Relaxed structures from a DFT study of these cases:
- a Si dangling bond (backed by two Si and one O) with added H near the interface of La-doped HfO2/SiO2 on Si(001)
- a Si dangling bond (backed by two Si and one O) near the interface of La-doped HfO2/SiO2 on Si(001)

They can include metastable forms and reference structures, such as a clean host or a free molecule. Learned potentials proposed many of the starting structures, and made any amorphous part.

A periodic cell (H5Hf29La4O128Si122, charge -1), relaxed in HSE06:
288
Lattice="10.8885 0 0 0 10.8885 0 -0.2157 0.2866 38.3443" pbc="T T T"
Si 7.342 1.495 0.169
Si 6.416 6.594 0.346
Si 3.546 9.462 0.316
Si 9.239 3.958 0.479
Si 4.298 4.343 0.538
Si 1.632 7.011 0.479
Si 9.941 10.031 0.531
Si 0.675 0.945 0.637
Si 5.526 2.618 1.517
Si 5.308 8.313 1.54
Si 8.006 5.502 1.716
Si 10.873 8.205 1.678
Si 2.491 0.027 1.794
Si 8.24 0.085 1.813
Si 10.741 2.77 1.834
Si 2.765 5.515 1.867
Si 4.026 1.409 2.948
Si 9.434 6.873 3
Si 6.721 9.59 2.969
Si 1.304 4.132 3.088
Si 6.72 4.051 3.053
Si 4.069 6.974 3.122
Si 1.249 9.527 3.191
Si 9.428 1.48 3.265
Si 5.352 0.048 4.348
Si 2.681 2.751 4.393
Si 5.389 5.493 4.399
Si 10.793 5.512 4.386
Si 8.078 8.23 4.368
Si 10.808 0.054 4.51
Si 8.043 2.82 4.543
Si 2.664 8.227 4.513
Si 1.324 1.409 5.814
Si 6.662 1.401 5.787
Si 3.999 4.147 5.759
Si 9.469 4.181 5.813
Si 1.268 6.835 5.785
Si 6.762 6.846 5.765
Si 4.034 9.62 5.801
Si 9.416 9.572 5.793
Si 5.332 2.785 7.146
Si 10.817 2.778 7.144
Si 2.631 5.478 7.137
Si 5.386 8.215 7.116
Si 10.8 8.204 7.129
Si 8.04 10.932 7.122
Si 2.661 0.054 7.185
Si 8.109 5.525 7.168
Si 3.991 1.436 8.534
Si 9.371 1.445 8.45
Si 1.28 4.131 8.508
Si 6.716 4.15 8.493
Si 4.021 6.846 8.473
Si 9.452 6.893 8.526
Si 1.317 9.512 8.485
Si 6.731 9.57 8.502
H 1.1 1.236 8.627
Si 0.138 0.291 9.637
Si 5.397 0.084 9.839
Si 8.03 2.759 9.85
Si -0.053 5.526 9.841
Si 2.615 2.779 9.882
Si 5.383 5.523 9.852
Si 2.666 8.169 9.854
Si 8.135 8.288 9.879
Si 9.461 4.12 11.121
Si 9.56 9.757 11.07
Si 4.003 4.139 11.183
Si 6.762 6.896 11.195
Si 4.028 9.606 11.151
Si 6.695 1.422 11.29
Si 1.296 1.47 11.318
Si 1.309 6.835 11.257
Si 10.805 8.319 12.447
Si 8.11 5.439 12.474
Si 5.396 8.291 12.525
Si 5.26 2.785 12.627
Si 10.763 2.854 12.604
Si 2.675 5.423 12.614
Si 2.715 10.951 12.557
Si 8.163 10.965 12.56
Si 9.501 6.849 13.722
Si 4.052 6.889 13.844
Si 1.298 9.631 13.843
Si 6.702 4.153 13.882
Si 6.782 9.629 13.922
Si 9.417 1.506 13.982
Si 3.914 1.418 14.09
Si 1.296 4.071 14.054
Si 0.319 0.476 15.063
Si 0.237 5.867 15.11
Si 7.937 7.919 15.059
Si 2.481 8.055 15.108
Si 5.638 5.794 15.168
Si 5.632 0.306 15.272
Si 7.768 2.619 15.302
Si 1.986 2.177 15.395
O 6.8 6.881 15.63
O 1.36 6.964 15.581
O 6.699 1.455 15.77
O 8.86 8.369 16.345
H 5.041 5.233 16.408
H -0.073 10.88 16.405
O 10.465 5.451 16.546
O 3.18 8.59 16.494
O 5.062 10.473 16.635
O 8.213 3.427 16.665
O 2.024 2.352 17.078
Si 3.806 9.785 17.358
O 2.663 10.841 17.701
Si 8.909 8.314 17.934
Si 10.513 5.64 18.122
Si 8.136 3.976 18.172
Si 1.916 1.257 18.293
O 7.239 5.318 18.361
O 9.444 9.737 18.429
O 7.44 7.987 18.517
O 0.376 0.813 18.621
O 9.88 7.111 18.553
O 9.613 4.423 18.694
O 1.101 5.606 18.775
O 4.321 9.182 18.785
O 7.502 2.818 19.083
O 5.197 6.714 19.081
Si 6.816 6.64 19.188
Si 10.304 10.679 19.422
O 2.569 1.694 19.71
Si 4.275 7.86 19.738
O 5.696 1.013 19.885
O 2.805 7.225 20.004
O 3.198 4.664 20.125
Si 2.044 5.788 20.069
Si 6.55 2.307 20.27
O 0.304 9.574 20.263
O 9.346 0.573 20.424
O 5.59 3.598 20.669
O 7.277 6.676 20.74
O 2.855 9.895 20.873
O 5.092 8.473 21.023
Hf 4.736 10.601 21.037
O 0.585 3.115 21.269
Si 4.256 4.306 21.296
O 1.058 5.684 21.382
La 9.934 7.43 21.476
Si 1.395 9.792 21.484
Hf 2.123 1.959 21.648
O 7.441 2.124 21.615
O 9.498 5.027 21.607
O 8.469 9.18 21.668
Si 0.058 4.438 21.979
Hf 8.341 0.297 22.095
O 4.885 5.584 22.056
O 1.06 0.316 22.233
O 3.914 0.917 22.34
Hf 6.771 8.312 22.325
O 6.316 10.408 22.313
O 3.466 3.404 22.366
La 7.313 4.643 22.422
O 1.074 8.562 22.433
O 7.788 6.806 23.164
O 9.594 0.582 23.539
O 0.053 4.186 23.563
O 2.627 6.82 23.713
O 10.199 7.448 23.753
O 5.277 8.129 23.831
O 1.958 1.978 23.924
Hf 4.47 6.366 23.914
O 5.8 2.445 24.117
Hf 3.988 1.72 24.22
O 7.541 9.112 24.348
O 6.135 5.076 24.407
Hf 1.134 7.888 24.446
Hf 0.444 0.81 24.492
Hf 8.632 7.478 24.973
O 1.321 9.942 24.962
O 4.151 10.78 25.041
Hf 5.859 9.706 25.297
Hf 10.721 4.31 25.522
O 0.769 6.073 25.466
O 8.989 5.481 25.573
O 10.396 2.159 25.726
Hf 6.012 3.618 25.757
O 4.17 5.906 25.861
O 4.214 2.672 26.188
O 2.221 7.962 26.299
O 9.822 8.474 26.253
O 7.729 2.972 26.418
O 4.807 8.654 26.598
Hf 2.767 9.889 26.585
O 6.663 10.878 26.672
O 1.915 0.869 26.785
O 1.521 4.039 26.797
Hf 2.31 5.969 26.782
O 7.417 7.379 26.814
O 6.312 5.022 27.314
Hf 9.187 1.979 27.442
Hf 5.394 6.841 27.36
O 9.887 4.094 27.535
Hf 8.293 5.436 27.535
O 9.694 10.91 27.757
Hf 3.231 1.962 27.854
Hf 9.019 8.78 28.02
O 4.087 10.87 27.978
O 3.787 5.961 28.298
O 1.09 6.148 28.417
O 1.747 9.553 28.455
Hf 6.168 0.323 28.558
O 9.225 6.798 28.689
O -0.122 2.142 28.799
Hf 0.695 4.062 28.794
O 7.623 1.773 28.949
O 7.423 9.583 29.049
O 5.054 2.1 29.08
O 2.526 3.372 29.15
Hf 0.371 11.06 29.161
O 5.783 7.203 29.311
O 8.02 4.642 29.427
O 10.37 9.155 29.496
O 2.292 0.916 29.608
Hf 1.166 7.734 29.729
O 3.224 8.004 29.863
Hf 3.262 10.028 30.002
Hf 6.706 3.278 30.145
Hf 4.136 6.156 30.248
O 5.272 10.189 30.172
O 5.106 4.411 30.524
O -0.042 4.626 30.65
Hf 6.473 8.6 30.655
O 2.183 5.761 30.85
Hf 9.095 5.881 30.809
O 8.121 7.606 30.911
O -0.168 7.134 31.025
O -0.086 0.528 31.161
La 3.586 2.345 31.17
O 1.503 9.24 31.223
O 6.103 2 31.663
O 1.184 2.892 31.758
O 7.87 4.253 31.836
Si 1.341 4.665 31.807
O 5.125 7.404 31.766
O 3.356 10.886 31.884
La 9.784 8.941 32.006
Si 0.055 1.775 32.186
O 9.447 2.328 32.301
O 7.273 9.568 32.48
O 2.948 4.286 32.557
O 9.273 6.532 32.934
Si 8.487 3.378 33.06
Hf 2.303 9.693 33.093
O 0.661 5.221 33.152
Si 6.033 1.952 33.286
Si 4.644 7.418 33.332
O 3.122 7.93 33.373
O 4.821 3.017 33.623
O 0.523 1.303 33.684
O 5.792 0.441 33.806
Si 3.975 4.432 33.8
O 4.793 5.845 33.763
O 7.383 2.556 33.903
Si 10.15 5.596 33.882
O 0.304 9.71 33.879
Si 6.501 9.844 33.889
O 9.326 4.218 34.128
O 5.525 8.545 34.104
O 3.06 10.661 34.646
Si 0.044 11.066 34.783
O 3.257 4.423 35.21
O 7.405 9.875 35.239
O 9.423 0.51 35.259
O 10.51 6.17 35.338
Si 2.615 0.396 36.043
O 2.74 2.011 36.047
O 0.995 10.991 36.084
Si 2.502 3.571 36.344
O 0.962 4.07 36.348
Si 8.253 10.81 36.262
Si 0.091 5.405 36.685
O 7.26 0.973 37.037
O 3.461 10.624 37.263
O 9.057 9.96 37.383
O 9.688 4.967 37.525
O 0.94 6.49 37.498
H 6.833 7.402 37.45
H 0.812 1.78 37.663
O 3.173 3.926 37.741
O 8.014 3.112 38.211
O 5.092 5.743 38.215
O 2.409 8.462 38.244

A periodic cell (H5Hf29La4O128Si122, net moment 1 μB), relaxed in HSE06:
288
Lattice="10.8885 0 0 0 10.8885 0 -0.2157 0.2866 38.3443" pbc="T T T"
Si 7.339 1.492 0.162
Si 6.418 6.598 0.338
Si 3.545 9.463 0.304
Si 9.239 3.961 0.472
Si 4.294 4.345 0.528
Si 1.629 7.006 0.474
Si 9.935 10.029 0.523
Si 0.671 0.944 0.631
Si 5.521 2.617 1.506
Si 5.306 8.316 1.531
Si 8.005 5.503 1.711
Si 10.871 8.206 1.67
Si 2.49 0.025 1.786
Si 8.239 0.086 1.811
Si 10.74 2.77 1.829
Si 2.765 5.514 1.865
Si 4.023 1.409 2.942
Si 6.715 4.05 3.041
Si 9.433 6.873 2.993
Si 6.718 9.59 2.962
Si 1.304 4.131 3.085
Si 4.071 6.975 3.113
Si 1.247 9.526 3.182
Si 9.428 1.48 3.259
Si 5.354 0.052 4.343
Si 2.682 2.752 4.392
Si 5.388 5.493 4.389
Si 10.796 5.516 4.38
Si 8.074 8.228 4.358
Si 10.805 0.051 4.503
Si 8.036 2.817 4.53
Si 2.659 8.224 4.502
Si 1.318 1.406 5.81
Si 6.664 1.404 5.788
Si 4.001 4.149 5.751
Si 9.455 4.188 5.792
Si 1.27 6.837 5.787
Si 6.759 6.846 5.755
Si 4.036 9.611 5.783
Si 9.413 9.568 5.779
Si 5.327 2.787 7.141
Si 10.799 2.792 7.123
Si 2.632 5.473 7.131
Si 5.381 8.211 7.106
Si 10.794 8.212 7.123
Si 8.046 10.923 7.116
Si 8.105 5.524 7.159
Si 2.675 10.93 7.168
Si 3.987 1.434 8.529
Si 9.377 1.441 8.45
Si 1.276 4.127 8.501
Si 6.719 4.144 8.486
Si 4.017 6.844 8.467
Si 9.46 6.882 8.513
Si 1.318 9.518 8.487
Si 6.718 9.575 8.49
H 0.903 1.109 8.704
Si 5.391 0.083 9.84
Si 0.046 0.185 9.752
Si -0.054 5.52 9.841
Si 5.38 5.516 9.846
Si 8.103 8.255 9.845
Si 2.617 2.781 9.884
Si 8.036 2.761 9.854
Si 2.671 8.172 9.859
Si 9.462 4.122 11.126
Si 9.472 9.669 11.136
Si 4.006 4.141 11.188
Si 1.317 6.826 11.25
Si 6.751 6.881 11.204
Si 4.033 9.604 11.156
Si 6.687 1.429 11.284
Si 1.296 1.463 11.317
Si 8.108 5.435 12.479
Si -0.06 8.3 12.466
Si 5.397 8.287 12.528
Si 8.147 0.102 12.579
Si 5.258 2.786 12.634
Si 10.764 2.856 12.604
Si 2.677 5.42 12.619
Si 2.723 10.95 12.56
Si 9.495 6.841 13.73
Si 4.055 6.887 13.847
Si 1.303 9.64 13.848
Si 6.7 4.153 13.889
Si 6.782 9.622 13.924
Si 9.425 1.515 13.993
Si 3.911 1.419 14.098
Si 1.3 4.064 14.059
Si 0.317 0.473 15.078
Si 0.238 5.859 15.117
Si 7.943 7.921 15.073
Si 2.486 8.058 15.106
Si 5.637 5.795 15.178
Si 5.633 0.301 15.274
Si 7.769 2.625 15.313
Si 1.985 2.176 15.412
O 6.799 6.884 15.621
O 1.361 6.964 15.553
O 6.703 1.451 15.752
O 8.869 8.372 16.344
H 5.037 5.233 16.415
H -0.086 10.865 16.409
O 10.478 5.445 16.548
O 3.178 8.598 16.481
O 5.073 10.454 16.622
O 8.214 3.432 16.664
O 2.023 2.36 17.079
Si 3.81 9.783 17.361
O 2.68 10.862 17.67
Si 8.916 8.315 17.942
Si 10.521 5.636 18.131
Si 8.135 3.978 18.182
Si 1.924 1.258 18.303
O 7.242 5.322 18.351
O 9.454 9.739 18.423
O 9.887 7.109 18.542
O 7.443 7.984 18.503
O 0.384 0.804 18.602
O 9.618 4.417 18.687
O 1.111 5.603 18.774
O 4.318 9.171 18.772
O 7.497 2.813 19.075
O 5.201 6.718 19.078
Si 6.82 6.642 19.191
Si 10.317 10.676 19.425
O 2.576 1.691 19.711
Si 4.279 7.861 19.748
O 5.703 1.009 19.887
O 2.81 7.223 20.007
O 3.21 4.666 20.126
Si 2.052 5.785 20.077
Si 6.556 2.303 20.276
O 0.325 9.572 20.251
O 9.363 0.575 20.423
O 5.597 3.594 20.673
O 7.289 6.677 20.735
O 2.876 9.886 20.869
O 5.109 8.479 21.018
Hf 4.75 10.609 21.06
O 0.589 3.112 21.262
Si 4.266 4.306 21.301
O 1.06 5.678 21.382
La 9.94 7.425 21.499
Si 1.413 9.785 21.479
O 7.457 2.121 21.613
O 9.5 5.022 21.592
Hf 2.126 1.961 21.662
O 8.48 9.185 21.661
Si 0.057 4.431 21.976
Hf 8.361 0.297 22.102
O 4.902 5.582 22.059
O 1.076 0.308 22.225
O 3.919 0.924 22.347
Hf 6.785 8.316 22.331
O 6.332 10.414 22.325
O 3.468 3.41 22.37
La 7.323 4.637 22.44
O 1.085 8.555 22.425
O 7.815 6.811 23.155
O 9.615 0.579 23.543
O 0.04 4.178 23.559
O 2.642 6.818 23.699
O 10.212 7.453 23.763
O 5.288 8.131 23.828
O 1.961 1.981 23.918
Hf 4.482 6.367 23.916
O 5.795 2.473 24.109
Hf 3.992 1.728 24.234
O 7.551 9.113 24.344
O 6.159 5.096 24.416
Hf 1.154 7.882 24.442
Hf 0.459 0.809 24.514
Hf 8.641 7.482 24.98
O 1.337 9.933 24.956
O 4.166 10.784 25.038
Hf 5.869 9.708 25.3
Hf 10.723 4.308 25.523
O 0.786 6.062 25.454
O 8.998 5.487 25.576
O 10.398 2.159 25.732
Hf 6.015 3.632 25.762
O 4.176 5.897 25.86
O 4.221 2.678 26.19
O 2.23 7.954 26.297
O 9.823 8.479 26.259
O 7.729 2.972 26.413
O 4.807 8.655 26.595
Hf 2.773 9.885 26.581
O 1.929 0.877 26.746
O 6.669 10.878 26.675
O 1.522 4.032 26.801
Hf 2.315 5.961 26.784
O 7.419 7.386 26.816
O 6.318 5.027 27.321
Hf 9.183 1.981 27.445
Hf 5.395 6.844 27.361
O 9.887 4.095 27.535
Hf 8.299 5.443 27.538
Hf 3.225 1.966 27.849
O 9.692 10.912 27.762
Hf 9.015 8.788 28.023
O 4.083 10.873 27.975
O 3.79 5.961 28.297
O 1.089 6.146 28.414
O 1.739 9.561 28.447
Hf 6.165 0.329 28.559
O 9.226 6.804 28.694
O -0.125 2.143 28.803
Hf 0.692 4.062 28.797
O 7.619 1.779 28.95
O 5.049 2.105 29.079
O 7.42 9.59 29.053
O 2.524 3.375 29.151
Hf 0.362 11.062 29.174
O 5.78 7.21 29.311
O 8.023 4.645 29.428
O 10.364 9.159 29.503
O 2.285 0.919 29.6
Hf 1.16 7.736 29.722
O 3.217 8.009 29.855
Hf 3.259 10.032 29.993
Hf 6.704 3.285 30.145
Hf 4.133 6.161 30.247
O 5.267 10.195 30.171
O 5.103 4.417 30.525
O -0.044 4.63 30.654
Hf 6.469 8.605 30.653
O 2.181 5.767 30.85
Hf 9.092 5.887 30.807
O 8.115 7.61 30.915
O -0.169 7.137 31.025
O -0.086 0.533 31.175
La 3.583 2.351 31.163
O 1.499 9.245 31.218
O 6.101 2.008 31.664
O 1.185 2.897 31.763
O 7.867 4.262 31.839
Si 1.338 4.671 31.807
O 5.118 7.411 31.767
O 3.352 10.891 31.878
La 9.779 8.944 32.003
Si 0.053 1.785 32.193
O 9.447 2.338 32.309
O 7.268 9.575 32.481
O 2.948 4.294 32.558
O 9.272 6.545 32.937
Si 8.483 3.388 33.062
Hf 2.297 9.697 33.08
O 0.66 5.226 33.156
Si 6.031 1.96 33.286
Si 4.638 7.426 33.332
O 3.115 7.937 33.375
O 4.821 3.025 33.631
O 0.519 1.317 33.696
O 5.79 0.45 33.811
Si 3.976 4.439 33.796
O 4.789 5.854 33.771
O 7.382 2.562 33.908
Si 10.148 5.603 33.878
O 0.302 9.718 33.882
Si 6.492 9.85 33.885
O 9.319 4.229 34.134
O 5.517 8.553 34.107
O 3.058 10.668 34.641
Si 0.044 11.072 34.783
O 3.253 4.427 35.21
O 7.397 9.878 35.241
O 9.425 0.514 35.273
O 10.509 6.176 35.339
Si 2.613 0.398 36.033
O 2.744 2.012 36.066
O 0.994 10.997 36.09
Si 2.5 3.574 36.336
Si 8.248 10.809 36.255
O 0.956 4.065 36.35
Si 0.088 5.403 36.674
O 7.257 0.971 37.044
O 3.459 10.623 37.26
H 6.837 7.406 37.445
O 9.043 9.956 37.389
O 9.687 4.968 37.525
O 0.936 6.481 37.504
H 0.807 1.782 37.659
O 3.158 3.939 37.742
O 8.007 3.114 38.222
O 5.093 5.746 38.22
O 2.409 8.457 38.253
